Relaxed structures: P6/mmm TiB2(0001) on Fm-3m Cu(100)

5 cells of TiB2(0001) on 6 of Cu(100), with [1-100] along [011]; the film is strained by +0.1% and −3.7% in the plane and +0.5% along its normal. The learned potential PET-MAD placed the film on the substrate, for up to three pairs of terminations. DFT then relaxed up to 6 Å on each side of the interface, with the rest of the substrate held and the rest of the film rigid, and the same atoms of each slab alone.

The interface (40 B, 42 Cu and 20 Ti atoms), relaxed in r2SCAN+rVV10:
102
Lattice="-5.0479 0 0 -2.5239 -7.5718 0 0 0 38.4" pbc="T T F"
Cu -5.048 -5.049 7.281
Cu -2.524 -5.049 7.281
Cu -5.048 -2.525 7.281
Cu -2.524 -2.525 7.281
Cu -5.048 -0.001 7.281
Cu -2.524 -0.001 7.281
Cu -6.311 -6.311 8.999
Cu -3.787 -6.311 8.999
Cu -3.787 -3.787 8.999
Cu -1.263 -3.787 8.999
Cu -3.787 -1.263 8.999
Cu -1.263 -1.263 8.999
Cu -5.047 -7.571 10.777
Cu -2.523 -7.571 10.777
Cu -5.047 -5.047 10.777
Cu -2.523 -5.047 10.777
Cu -5.047 -2.523 10.777
Cu -2.523 -2.523 10.777
Cu -6.31 -6.31 12.531
Cu -3.786 -6.31 12.531
Cu -3.786 -3.786 12.531
Cu -1.262 -3.786 12.531
Cu -3.786 -1.262 12.531
Cu -1.262 -1.262 12.531
Cu -5.053 -7.57 14.306
Cu -5.043 -5.049 14.306
Cu -2.529 -5.047 14.305
Cu -5.038 -2.526 14.305
Cu -2.534 -2.522 14.305
Cu -5.043 0 14.305
Cu -1.262 -3.785 16.046
Cu -1.262 -1.262 16.046
Cu -6.31 -6.308 16.075
Cu -3.785 -6.312 16.075
Cu -3.786 -3.787 16.101
Cu -3.786 -1.26 16.101
Cu -5.069 -5.044 17.861
Cu -2.502 -5.044 17.858
Cu -5.089 -2.523 17.862
Cu -2.483 -2.525 17.862
Cu -2.503 -0.004 17.86
Cu -0.021 -0.003 17.858
Ti -6.311 -7.011 20.005
Ti -3.784 -5.599 20.005
Ti -6.311 -4.006 19.99
Ti -3.786 -2.519 20.023
Ti -1.261 -1.034 19.991
B -4.633 -7.066 21.575
B -2.939 -7.067 21.576
B -5.463 -5.545 21.575
B -2.109 -5.544 21.576
B -4.632 -4.036 21.571
B -2.94 -4.037 21.572
B -5.463 -2.52 21.577
B -2.108 -2.519 21.577
B -4.632 -1.002 21.572
B -2.939 -1.003 21.571
Ti -6.31 -7.061 23.197
Ti -3.786 -5.55 23.197
Ti -6.31 -4.033 23.202
Ti -3.786 -2.519 23.194
Ti -1.262 -1.006 23.202
B -4.631 -7.063 24.821
B -2.94 -7.062 24.822
B -5.464 -5.548 24.822
B -2.107 -5.548 24.821
B -4.631 -4.034 24.821
B -2.94 -4.034 24.822
B -5.464 -2.519 24.822
B -2.107 -2.52 24.821
B -4.631 -1.005 24.821
B -2.94 -1.005 24.822
Ti -6.31 -7.063 26.439
Ti -3.786 -5.549 26.439
Ti -6.31 -4.034 26.439
Ti -3.786 -2.52 26.439
Ti -1.262 -1.006 26.439
B -4.631 -7.064 28.047
B -2.941 -7.064 28.047
B -5.465 -5.549 28.047
B -2.107 -5.549 28.047
B -4.631 -4.035 28.047
B -2.941 -4.035 28.047
B -5.465 -2.521 28.047
B -2.107 -2.52 28.047
B -4.631 -1.006 28.047
B -2.941 -1.006 28.047
Ti -6.312 -7.066 29.689
Ti -3.788 -5.552 29.689
Ti -6.312 -4.037 29.689
Ti -3.788 -2.523 29.689
Ti -1.264 -1.009 29.689
B -4.633 -7.065 31.217
B -2.944 -7.067 31.217
B -5.468 -5.552 31.217
B -2.109 -5.55 31.217
B -4.633 -4.036 31.217
B -2.944 -4.038 31.217
B -5.468 -2.524 31.217
B -2.109 -2.522 31.217
B -4.633 -1.007 31.217
B -2.944 -1.009 31.217

The strained slab of P6/mmm TiB2(0001) alone (40 B and 20 Ti atoms), relaxed in r2SCAN+rVV10:
60
Lattice="-5.0479 0 0 -2.5239 -7.5718 0 0 0 25.6" pbc="T T F"
Ti -6.308 -7.061 7.21
Ti -3.784 -5.547 7.21
Ti -6.308 -4.033 7.21
Ti -3.784 -2.518 7.21
Ti -1.26 -1.004 7.21
B -4.63 -7.062 8.764
B -2.939 -7.061 8.764
B -5.463 -5.547 8.764
B -2.106 -5.547 8.764
B -4.63 -4.033 8.764
B -2.939 -4.032 8.764
B -5.463 -2.518 8.764
B -2.106 -2.519 8.764
B -4.63 -1.004 8.764
B -2.939 -1.004 8.764
Ti -6.308 -7.061 10.391
Ti -3.784 -5.547 10.391
Ti -6.308 -4.033 10.392
Ti -3.784 -2.518 10.392
Ti -1.26 -1.004 10.392
B -4.63 -7.062 12.015
B -2.939 -7.061 12.016
B -5.463 -5.547 12.016
B -2.106 -5.547 12.015
B -4.63 -4.033 12.015
B -2.939 -4.033 12.016
B -5.463 -2.518 12.016
B -2.106 -2.519 12.015
B -4.63 -1.004 12.015
B -2.939 -1.004 12.016
Ti -6.308 -7.062 13.633
Ti -3.784 -5.548 13.633
Ti -6.308 -4.033 13.633
Ti -3.784 -2.519 13.633
Ti -1.26 -1.004 13.633
B -4.63 -7.062 15.241
B -2.939 -7.063 15.241
B -5.463 -5.548 15.241
B -2.106 -5.548 15.241
B -4.63 -4.034 15.241
B -2.939 -4.034 15.241
B -5.463 -2.519 15.241
B -2.106 -2.519 15.241
B -4.63 -1.005 15.241
B -2.94 -1.005 15.241
Ti -6.31 -7.065 16.884
Ti -3.786 -5.551 16.884
Ti -6.31 -4.036 16.884
Ti -3.786 -2.522 16.884
Ti -1.262 -1.008 16.884
B -4.631 -7.064 18.412
B -2.943 -7.066 18.411
B -5.467 -5.551 18.411
B -2.107 -5.549 18.412
B -4.631 -4.035 18.412
B -2.943 -4.037 18.411
B -5.467 -2.522 18.411
B -2.107 -2.521 18.412
B -4.631 -1.006 18.412
B -2.943 -1.008 18.411

The interface (40 B, 42 Cu and 20 Ti atoms), relaxed in r2SCAN+rVV10:
102
Lattice="-5.0479 0 0 -2.5239 -7.5718 0 0 0 38.4" pbc="T T F"
Cu -5.048 -5.049 7.426
Cu -2.524 -5.049 7.426
Cu -5.048 -2.525 7.426
Cu -2.524 -2.525 7.426
Cu -5.048 -0.001 7.426
Cu -2.524 -0.001 7.426
Cu -6.311 -6.311 9.145
Cu -3.787 -6.311 9.145
Cu -3.787 -3.787 9.145
Cu -1.263 -3.787 9.145
Cu -3.787 -1.263 9.145
Cu -1.263 -1.263 9.145
Cu -5.047 -7.571 10.922
Cu -2.523 -7.571 10.922
Cu -5.047 -5.047 10.922
Cu -2.523 -5.047 10.922
Cu -5.047 -2.523 10.922
Cu -2.523 -2.523 10.922
Cu -6.31 -6.31 12.676
Cu -3.786 -6.31 12.676
Cu -3.786 -3.786 12.676
Cu -1.262 -3.786 12.676
Cu -3.786 -1.262 12.676
Cu -1.262 -1.262 12.676
Cu -2.523 -5.047 14.438
Cu -2.525 -2.513 14.443
Cu -5.046 -0.01 14.444
Cu -5.05 -7.558 14.461
Cu -5.047 -5.047 14.477
Cu -5.046 -2.536 14.462
Cu -6.353 -6.308 16.233
Cu -3.74 -6.312 16.23
Cu -3.739 -3.784 16.233
Cu -1.305 -3.782 16.231
Cu -3.786 -1.26 16.226
Cu -1.263 -1.261 16.221
Cu -5.047 -7.523 17.931
Cu -5.043 -5.046 17.87
Cu -5.049 -2.568 17.93
Cu -2.524 -2.437 18.133
Cu -5.048 -0.08 18.128
Cu -2.519 -5.046 18.266
B -6.715 -6.562 19.806
B -3.372 -6.562 19.806
B -5.882 -5.048 19.824
B -4.204 -5.049 19.825
B -3.372 -3.535 19.808
B -1.667 -3.535 19.806
B -4.198 -2.025 19.81
B -0.84 -2.024 19.81
B -3.365 -0.501 19.811
B -1.674 -0.501 19.809
Ti -5.043 -6.561 21.39
Ti -2.519 -5.049 21.38
Ti -5.043 -3.536 21.39
Ti -2.52 -2.015 21.379
Ti -5.042 -0.51 21.379
B -6.722 -6.563 23.009
B -3.365 -6.563 23.009
B -5.889 -5.048 23.008
B -4.197 -5.049 23.008
B -3.365 -3.534 23.009
B -1.674 -3.534 23.009
B -4.197 -2.019 23.007
B -0.841 -2.019 23.007
B -3.365 -0.506 23.007
B -1.673 -0.506 23.007
Ti -5.043 -6.563 24.622
Ti -2.519 -5.048 24.622
Ti -5.043 -3.534 24.622
Ti -2.519 -2.02 24.622
Ti -5.043 -0.505 24.622
B -6.722 -6.562 26.24
B -3.364 -6.562 26.239
B -5.888 -5.048 26.239
B -4.197 -5.048 26.24
B -3.364 -3.534 26.239
B -1.674 -3.533 26.24
B -4.197 -2.019 26.24
B -0.84 -2.019 26.239
B -3.364 -0.505 26.239
B -1.674 -0.505 26.24
Ti -5.043 -6.563 27.846
Ti -2.519 -5.049 27.846
Ti -5.043 -3.534 27.846
Ti -2.519 -2.02 27.846
Ti -5.043 -0.506 27.846
B -6.723 -6.563 29.47
B -3.368 -6.564 29.471
B -5.892 -5.049 29.471
B -4.199 -5.049 29.47
B -3.368 -3.535 29.471
B -1.675 -3.535 29.47
B -4.199 -2.02 29.47
B -0.844 -2.021 29.471
B -3.368 -0.506 29.471
B -1.675 -0.506 29.47
Ti -5.045 -6.564 31.07
Ti -2.521 -5.05 31.07
Ti -5.045 -3.535 31.07
Ti -2.521 -2.021 31.07
Ti -5.045 -0.506 31.07

The strained slab of P6/mmm TiB2(0001) alone (40 B and 20 Ti atoms), relaxed in r2SCAN+rVV10:
60
Lattice="-5.0479 0 0 -2.5239 -7.5718 0 0 0 25.6" pbc="T T F"
B -6.722 -6.558 7.17
B -3.36 -6.562 7.17
B -5.884 -5.048 7.17
B -4.198 -5.043 7.17
B -3.36 -3.534 7.17
B -1.674 -3.529 7.17
B -4.198 -2.015 7.17
B -0.836 -2.019 7.17
B -3.36 -0.505 7.17
B -1.674 -0.5 7.17
Ti -5.04 -6.56 8.684
Ti -2.517 -5.046 8.684
Ti -5.04 -3.531 8.684
Ti -2.517 -2.017 8.684
Ti -5.04 -0.503 8.684
B -6.719 -6.56 10.341
B -3.362 -6.56 10.341
B -5.886 -5.046 10.341
B -4.195 -5.046 10.341
B -3.362 -3.532 10.341
B -1.671 -3.531 10.341
B -4.195 -2.017 10.341
B -0.839 -2.017 10.341
B -3.362 -0.503 10.341
B -1.671 -0.503 10.341
Ti -5.04 -6.56 11.965
Ti -2.516 -5.045 11.965
Ti -5.04 -3.531 11.965
Ti -2.516 -2.017 11.965
Ti -5.04 -0.502 11.965
B -6.719 -6.559 13.584
B -3.362 -6.56 13.583
B -5.886 -5.045 13.583
B -4.195 -5.045 13.584
B -3.362 -3.531 13.583
B -1.671 -3.53 13.584
B -4.195 -2.016 13.584
B -0.838 -2.016 13.583
B -3.362 -0.502 13.583
B -1.671 -0.502 13.584
Ti -5.041 -6.56 15.189
Ti -2.517 -5.046 15.189
Ti -5.041 -3.531 15.189
Ti -2.517 -2.017 15.189
Ti -5.041 -0.503 15.189
B -6.72 -6.561 16.814
B -3.366 -6.561 16.815
B -5.889 -5.047 16.815
B -4.196 -5.046 16.814
B -3.366 -3.532 16.815
B -1.672 -3.532 16.814
B -4.196 -2.018 16.814
B -0.842 -2.018 16.815
B -3.366 -0.503 16.815
B -1.672 -0.503 16.814
Ti -5.043 -6.561 18.413
Ti -2.519 -5.047 18.413
Ti -5.043 -3.532 18.413
Ti -2.519 -2.018 18.413
Ti -5.043 -0.504 18.413
